Relaxed surfaces of Si15C12N4 (I-43m)

Miller indices refer to the conventional cell with roughly a = 8.7 Å. A slab's termination, or an adsorbate's site, needn't be the most stable one. Unless it was free, the lattice is the bulk crystal's, which may come from another functional.

A (110) slab (24 C, 8 N and 30 Si atoms), relaxed in r2SCAN with the first 31 atoms held:
62
Lattice="7.4764 0 0 -2.4921 7.0488 0 0 0 24.6079" pbc="T T F"
N 2.075 0 9.949
Si 5.035 1.787 9.949
N -0.692 1.957 9.949
Si 2.492 3.524 9.949
C 4.353 3.567 9.949
Si 0.006 5.342 9.949
C 1.912 5.293 9.949
Si 2.498 0.853 11.427
Si -0.028 2.64 11.427
C 1.852 2.619 11.444
C 4.404 0.878 11.47
C -0.64 4.445 11.47
Si 4.956 4.449 11.496
Si 2.543 6.156 11.496
N 4.292 6.07 11.643
C 6.845 1.741 12.964
Si 4.984 1.762 13.001
Si 2.464 3.484 13.028
C 4.344 3.509 13.038
Si 0 5.287 13.001
C 1.86 5.266 13.038
C -0.64 7.034 12.964
Si 4.956 7.009 12.974
N 1.8 2.546 14.359
Si 2.464 0.925 14.506
C 4.344 0.92 14.532
Si 0.05 2.631 14.506
C -0.58 4.403 14.532
Si 4.99 4.378 14.575
C 4.344 6.144 14.559
Si 2.464 6.164 14.575
C 4.314 3.454 6.872
C 1.818 5.219 6.872
C 6.836 1.711 6.979
C -0.666 7.015 6.979
Si 5.095 1.9 7.116
Si 2.568 3.632 7.112
Si 0.093 5.437 7.116
Si 0.101 0.143 7.282
N 4.253 6.015 8.181
Si 4.945 4.404 8.332
Si 2.504 6.13 8.332
Si 2.502 0.839 8.432
C 4.384 0.837 8.411
Si -0.043 2.639 8.432
C 1.827 2.583 8.445
C -0.672 4.412 8.411
C 1.853 0.034 16.069
C -0.585 1.758 16.069
Si 5 1.819 16.11
N 4.546 3.512 16.07
Si 0.049 5.32 16.11
N 1.796 5.457 16.07
Si 4.976 7.037 16.126
Si 5.158 4.545 17.329
Si 2.565 6.378 17.329
Si 2.563 1.101 17.419
Si 0.184 2.783 17.419
C 4.338 0.953 17.6
C -0.547 4.407 17.6
C 4.291 6.069 17.561
N 1.621 2.293 18.038

A (110) slab (24 C, 8 N and 30 Si atoms), relaxed in r2SCAN:
62
Lattice="7.4764 0 0 -2.4921 7.0488 0 0 0 25.929" pbc="T T F"
C 4.131 3.41 6.895
Si 5.265 1.963 6.972
Si 2.398 3.41 7.028
N 1.492 1.998 7.615
C 1.418 4.803 7.647
Si -0.175 2.551 8.189
C 0.284 4.367 8.332
Si 4.464 4.401 8.347
C 4.338 0.937 8.351
C 4.242 6.147 8.432
Si 2.528 0.989 8.502
Si 2.435 6.175 8.512
Si 4.948 7.038 9.842
C 1.851 0.041 9.891
C -0.569 1.785 9.875
Si 5.022 1.847 9.899
N 4.635 3.569 9.88
Si 0.152 5.341 9.937
N 1.847 5.608 10.077
Si 0.077 2.664 11.403
C -0.552 4.441 11.411
Si 5.03 4.445 11.372
C 4.398 6.209 11.442
Si 2.489 0.971 11.47
C 4.366 1.002 11.455
Si 2.525 6.265 11.486
N 1.837 2.602 11.554
Si 2.504 3.544 12.919
C 4.381 3.573 12.921
Si 0.011 0.019 13.01
C 1.889 0.048 13.008
C -0.595 1.801 12.955
Si 5.019 1.829 12.976
C 1.897 5.325 12.974
Si 0.035 5.354 12.953
Si 0.032 2.741 14.443
N 4.329 6.127 14.375
C 4.433 0.916 14.517
C 1.905 2.685 14.487
C -0.619 4.527 14.474
Si 4.981 4.496 14.459
Si 2.57 6.188 14.526
Si 2.537 0.921 14.557
N -0.645 2.083 15.852
N 2.143 0.045 16.049
Si 5.136 1.817 15.992
C 4.343 3.566 16.038
Si 0.037 5.372 16.03
Si 2.456 3.513 16.087
C 1.923 5.309 16.054
Si -0.057 2.65 17.417
Si 5.02 4.513 17.427
C 1.75 2.623 17.497
C 5.269 0.842 17.597
Si 1.972 0.876 17.582
C -0.647 4.462 17.578
Si 2.318 6.075 17.74
C 6.403 1.279 18.282
N 3.984 5.522 18.314
Si 4.89 6.935 18.901
Si 0.281 5.487 18.957
C -0.854 6.934 19.034

A (100) slab (36 C, 12 N and 45 Si atoms), relaxed in r2SCAN with the first 38 atoms held:
93
Lattice="8.633 0 0 0 8.633 0 0 0 26.6696" pbc="T T F"
Si 0 0 11.225
Si 4.317 0 11.225
Si 6.456 2.177 11.177
Si 0 4.317 11.225
Si 2.177 6.456 11.177
Si 2.177 2.177 11.274
Si 6.456 6.456 11.274
C 1.057 1.057 12.334
C 5.373 1.109 12.282
C 7.524 3.26 12.282
C 1.109 5.373 12.282
C 3.26 7.524 12.282
C 7.576 7.576 12.334
N 3.118 3.118 12.424
N 5.515 5.515 12.424
Si 6.494 0.049 13.403
Si 8.584 2.139 13.403
Si 4.268 2.177 13.365
Si 2.177 4.268 13.365
Si 6.456 4.365 13.365
Si 0.049 6.494 13.403
Si 4.365 6.456 13.365
Si 2.139 8.584 13.403
N 7.435 1.198 14.344
N 1.198 7.435 14.344
C 5.373 3.26 14.433
C 3.26 5.373 14.433
C 3.208 1.057 14.485
C 1.057 3.208 14.485
C 7.576 5.425 14.485
C 5.425 7.576 14.485
Si 4.317 0 15.542
Si 6.494 2.139 15.493
Si 0 4.317 15.542
Si 4.317 4.317 15.542
Si 2.139 6.494 15.493
Si 2.139 2.139 15.591
Si 6.494 6.494 15.591
Si 4.014 0.171 6.948
Si 2.185 1.989 6.928
Si 8.462 4.619 6.948
Si 6.644 6.448 6.928
Si 6.215 2.418 7.073
Si 4.606 4.027 7.141
C 5.42 0.999 7.894
C 7.634 3.213 7.894
C 3.201 3.253 7.98
C 5.38 5.432 7.98
N 1.176 1.158 8.119
C 0.969 5.367 8.054
N 7.475 7.457 8.119
C 3.266 7.664 8.054
Si 0.07 2.137 9.033
Si 6.496 8.563 9.033
Si 2.117 0.015 9.052
Si 4.343 2.172 9.084
Si 6.461 4.29 9.084
Si 2.142 4.398 9.051
Si 4.235 6.491 9.051
Si 8.618 6.516 9.052
N 5.521 3.112 10.01
N 3.117 5.516 10.005
C 7.564 1.069 10.098
C 3.251 1.113 10.177
C 1.111 3.254 10.163
C 7.52 5.382 10.177
C 5.379 7.522 10.163
C 1.057 7.576 10.151
C 5.498 1.072 16.562
C 7.561 3.135 16.562
C 1.056 5.492 16.571
C 3.141 7.577 16.571
C 3.246 3.248 16.707
C 5.385 5.387 16.707
N 1.366 1.371 16.907
N 7.262 7.267 16.907
Si 4.392 2.099 17.685
Si 6.534 4.241 17.685
Si 2.159 0.053 17.773
Si 0.066 2.169 17.756
Si 2.164 4.504 17.818
Si 4.129 6.469 17.818
Si 8.58 6.474 17.773
Si 6.464 8.567 17.756
C 8.12 0.513 18.494
C 0.463 8.17 18.472
C 3.823 0.52 18.606
C 0.48 3.85 18.584
C 8.113 4.81 18.606
C 4.783 8.153 18.584
N 5.551 3.082 18.672
N 3.137 5.496 18.722
Si 6.039 2.594 20.156

A (100) slab (36 C, 12 N and 45 Si atoms), relaxed in r2SCAN with the first 38 atoms held:
93
Lattice="8.633 0 0 0 8.633 0 0 0 26.6696" pbc="T T F"
Si 0 0 11.225
Si 4.317 0 11.225
Si 6.456 2.177 11.177
Si 0 4.317 11.225
Si 2.177 6.456 11.177
Si 2.177 2.177 11.274
Si 6.456 6.456 11.274
C 1.057 1.057 12.334
C 5.373 1.109 12.282
C 7.524 3.26 12.282
C 1.109 5.373 12.282
C 3.26 7.524 12.282
C 7.576 7.576 12.334
N 3.118 3.118 12.424
N 5.515 5.515 12.424
Si 6.494 0.049 13.403
Si 8.584 2.139 13.403
Si 4.268 2.177 13.365
Si 2.177 4.268 13.365
Si 6.456 4.365 13.365
Si 0.049 6.494 13.403
Si 4.365 6.456 13.365
Si 2.139 8.584 13.403
N 7.435 1.198 14.344
N 1.198 7.435 14.344
C 5.373 3.26 14.433
C 3.26 5.373 14.433
C 3.208 1.057 14.485
C 1.057 3.208 14.485
C 7.576 5.425 14.485
C 5.425 7.576 14.485
Si 4.317 0 15.542
Si 6.494 2.139 15.493
Si 0 4.317 15.542
Si 4.317 4.317 15.542
Si 2.139 6.494 15.493
Si 2.139 2.139 15.591
Si 6.494 6.494 15.591
Si 2.197 1.983 6.93
Si 6.273 2.36 6.936
Si 6.65 6.436 6.93
Si 4.021 0.176 6.962
Si 8.457 4.612 6.962
Si 4.645 3.988 7.175
C 5.418 1.013 7.903
C 7.62 3.215 7.903
C 3.21 3.255 7.983
C 5.378 5.423 7.983
N 1.177 1.162 8.117
C 0.974 5.368 8.059
N 7.471 7.456 8.117
C 3.265 7.659 8.059
Si 0.064 2.141 9.029
Si 6.492 8.569 9.029
Si 2.113 0.017 9.054
Si 4.355 2.153 9.083
Si 6.48 4.278 9.083
Si 2.149 4.394 9.057
Si 4.239 6.484 9.057
Si 8.616 6.52 9.054
N 5.526 3.107 10.003
N 3.119 5.514 10.011
C 7.565 1.068 10.099
C 3.248 1.112 10.177
C 1.112 3.254 10.163
C 7.521 5.385 10.177
C 5.379 7.522 10.163
C 1.057 7.576 10.151
C 5.498 1.072 16.563
C 7.561 3.135 16.563
C 1.056 5.492 16.571
C 3.142 7.577 16.571
C 3.246 3.249 16.707
C 5.385 5.387 16.707
N 1.366 1.371 16.907
N 7.262 7.267 16.907
Si 4.391 2.099 17.685
Si 6.534 4.242 17.685
Si 2.159 0.053 17.773
Si 0.065 2.169 17.756
Si 2.164 4.504 17.818
Si 4.129 6.469 17.818
Si 8.58 6.474 17.773
Si 6.464 8.568 17.756
C 8.12 0.513 18.494
C 0.462 8.171 18.472
C 3.823 0.52 18.606
C 0.479 3.85 18.584
C 8.113 4.81 18.606
C 4.783 8.154 18.584
N 5.551 3.082 18.672
N 3.137 5.496 18.722
Si 6.042 2.591 20.155

A (211) slab (36 C, 12 N and 45 Si atoms), relaxed in r2SCAN with the first 47 atoms held:
93
Lattice="7.4764 0 0 0 12.209 0 0 0 25.1379" pbc="T T F"
C 1.86 3.089 10.339
C 1.86 9.12 10.339
Si 0.006 0 10.416
C 1.912 0 10.366
Si 0 3.052 10.36
Si 0.05 6.104 10.384
Si 0 9.157 10.36
N 1.8 6.104 10.555
N 4.292 1.695 11.144
N 4.292 10.514 11.144
Si 2.543 1.547 11.229
Si 2.464 4.627 11.238
C 4.344 4.61 11.217
Si 2.464 7.582 11.238
C 4.344 7.599 11.217
Si 2.543 10.662 11.229
N 7.06 0 12.122
Si 4.956 3.025 12.082
C 6.836 3.016 12.107
Si 4.984 6.104 12.122
Si 4.956 9.184 12.082
C 6.836 9.193 12.107
C 6.845 6.104 12.165
Si 0.006 1.478 12.976
C 1.912 1.521 13
C 1.852 4.584 13.043
Si 7.448 4.557 13.047
C 1.852 7.625 13.043
Si 7.448 7.652 13.047
Si 0.006 10.731 12.976
C 1.912 10.688 13
Si 2.543 0 13.909
C 4.353 3.016 13.863
Si 2.492 3.052 13.885
Si 2.498 6.104 13.94
C 4.404 6.104 13.89
Si 2.492 9.157 13.885
C 4.353 9.193 13.863
N 4.292 0 14.079
C 6.836 1.495 14.741
N 6.785 4.41 14.668
N 6.785 7.799 14.668
C 6.836 10.714 14.741
Si 4.956 1.478 14.762
Si 5.035 4.557 14.753
Si 5.035 7.652 14.753
Si 4.956 10.731 14.762
Si 4.955 0 6.814
N 6.776 0 7.063
C 1.789 1.558 7.724
C 1.789 10.651 7.724
Si 0.07 1.301 7.893
Si 0.07 10.908 7.893
Si 2.474 0 8.474
C 4.332 0 8.628
C 4.363 3.081 8.566
N 4.492 6.104 8.638
C 4.363 9.128 8.566
Si 2.625 2.828 8.657
Si 2.625 9.381 8.657
Si 4.985 4.662 9.328
Si 4.985 7.547 9.328
C 6.792 1.528 9.546
Si 4.916 1.578 9.467
Si 4.916 10.631 9.467
C 6.792 10.681 9.546
C 6.813 4.585 9.664
C 6.813 7.624 9.664
Si 0.032 0 15.595
C 1.878 0 15.692
C 1.827 3.076 15.672
Si 7.434 3.128 15.652
N 2.048 6.104 15.684
C 1.827 9.133 15.672
Si 7.434 9.081 15.652
Si 2.651 4.587 16.243
Si 2.651 7.622 16.243
C 4.367 4.514 16.491
C 4.367 7.695 16.491
Si 2.438 1.54 16.665
C 4.32 1.512 16.67
Si 2.438 10.669 16.665
C 4.32 10.696 16.67
Si 5.111 3.089 17.158
Si 5.111 9.12 17.158
Si 5.079 0 17.273
C 6.837 3.049 17.4
C 6.837 9.16 17.4
C 6.839 0 17.705
Si 0.204 1.634 18.033
Si 0.204 10.575 18.033
N 1.82 1.623 18.214
N 1.82 10.586 18.214

A (111) slab (60 C, 20 N and 75 Si atoms), relaxed in r2SCAN with the first 31 atoms held:
155
Lattice="12.209 0 0 6.1045 10.5733 0 0 0 24.4308" pbc="T T F"
N 12.209 1.957 11.844
N 7.799 9.595 11.844
N 16.619 9.595 11.844
C 3.016 1.741 11.904
C 9.193 1.741 11.904
C 10.688 4.445 11.896
C 13.73 4.445 11.896
C 9.193 7.034 11.896
C 15.225 7.034 11.896
C 6.104 7.091 11.904
C 10.714 9.668 11.896
C 13.704 9.668 11.896
C 6.104 1.768 11.956
C 4.584 4.403 11.956
C 7.625 4.403 11.956
N 12.209 7.049 12.119
Si 6.104 0 12.536
Si 10.731 2.64 12.508
Si 13.687 2.64 12.508
Si 3.052 5.287 12.536
Si 9.157 5.287 12.536
Si 12.209 5.342 12.542
Si 10.731 7.902 12.542
Si 13.687 7.902 12.542
Si 7.652 7.973 12.508
Si 16.766 7.973 12.508
Si 9.13 10.533 12.508
Si 15.288 10.533 12.508
Si 4.557 2.631 12.586
Si 7.652 2.631 12.586
Si 6.104 5.311 12.586
N 4.364 2.519 6.812
N 7.845 2.519 6.812
N 6.104 5.535 6.812
N 0 0 7.125
C 3.022 0.012 7.123
C 9.187 0.012 7.123
C 1.521 2.612 7.123
C 10.688 2.612 7.123
C 12.209 5.32 7.143
C 4.604 7.95 7.123
C 7.605 7.95 7.123
C 10.712 7.913 7.143
C 13.706 7.913 7.143
C 6.104 0.042 7.173
C 3.088 5.266 7.173
C 9.121 5.266 7.173
Si 12.209 3.547 7.314
Si 9.176 8.8 7.314
Si 15.242 8.8 7.314
Si 4.539 0.989 7.449
Si 7.67 0.989 7.449
Si 3.126 3.437 7.449
Si 9.083 3.437 7.449
Si 4.691 6.148 7.449
Si 7.518 6.148 7.449
Si 1.47 0.849 7.554
Si 10.739 0.849 7.554
Si 10.685 6.169 7.602
Si 13.733 6.169 7.602
Si 12.209 8.809 7.602
Si 6.104 8.876 7.554
C 4.595 0.922 9.43
C 7.614 0.922 9.43
C 3.096 3.518 9.43
C 9.113 3.518 9.43
C 12.209 3.567 9.399
C 4.605 6.133 9.43
C 7.604 6.133 9.43
N 10.504 6.065 9.384
N 13.914 6.065 9.384
C 9.194 8.79 9.399
C 15.224 8.79 9.399
N 12.209 9.017 9.384
C 1.513 0.873 9.496
C 10.696 0.873 9.496
C 6.104 8.827 9.496
N 6.104 3.524 9.635
Si 3.053 1.763 10.018
Si 6.104 1.821 10.032
Si 9.156 1.763 10.018
Si 4.629 4.376 10.032
Si 7.58 4.376 10.032
Si 10.645 4.443 9.988
Si 13.772 4.443 9.988
Si 6.104 7.048 10.018
Si 9.171 6.998 9.988
Si 15.247 6.998 9.988
Si 10.734 9.706 9.988
Si 13.684 9.706 9.988
Si 12.209 1.779 10.073
Si 7.645 9.684 10.073
Si 16.773 9.684 10.073
C 6.104 0.046 14.402
N 4.41 2.546 14.37
N 7.799 2.546 14.37
C 10.722 2.623 14.438
C 13.696 2.623 14.438
C 3.092 5.263 14.402
C 9.117 5.263 14.402
C 12.209 5.277 14.43
N 6.104 5.482 14.37
C 10.674 7.935 14.43
C 13.743 7.935 14.43
C 7.633 7.974 14.438
C 16.785 7.974 14.438
C 9.12 10.549 14.438
C 15.298 10.549 14.438
N 0 0 14.647
Si 4.548 0.914 15.008
Si 7.661 0.914 15.008
Si 3.066 3.482 15.008
Si 9.143 3.482 15.008
Si 4.622 6.177 15.008
Si 7.587 6.177 15.008
Si 10.674 6.163 15
Si 13.744 6.163 15
Si 12.209 8.821 15
Si 1.486 0.858 15.052
Si 10.723 0.858 15.052
Si 12.209 3.542 15.094
Si 9.172 8.802 15.094
Si 15.246 8.802 15.094
Si 6.104 8.858 15.052
N 10.593 6.116 16.701
N 13.824 6.116 16.701
N 12.209 8.914 16.701
C 4.573 0.931 16.926
C 7.636 0.931 16.926
C 3.093 3.494 16.926
C 9.116 3.494 16.926
C 4.625 6.147 16.926
C 7.584 6.147 16.926
C 1.553 0.896 17.029
C 10.656 0.896 17.029
C 6.104 8.78 17.029
C 12.209 3.638 17.11
C 9.255 8.754 17.11
C 15.163 8.754 17.11
Si 6.104 1.79 17.167
Si 4.602 4.392 17.167
Si 7.607 4.392 17.167
Si 12.209 1.811 17.315
Si 7.673 9.668 17.315
Si 16.745 9.668 17.315
N 6.104 3.524 17.394
Si 10.58 4.621 17.596
Si 13.838 4.621 17.596
Si 9.292 6.852 17.596
Si 15.126 6.852 17.596
Si 10.921 9.673 17.596
Si 13.497 9.673 17.596
Si 3.08 1.778 17.852
Si 9.129 1.778 17.852
Si 6.104 7.017 17.852
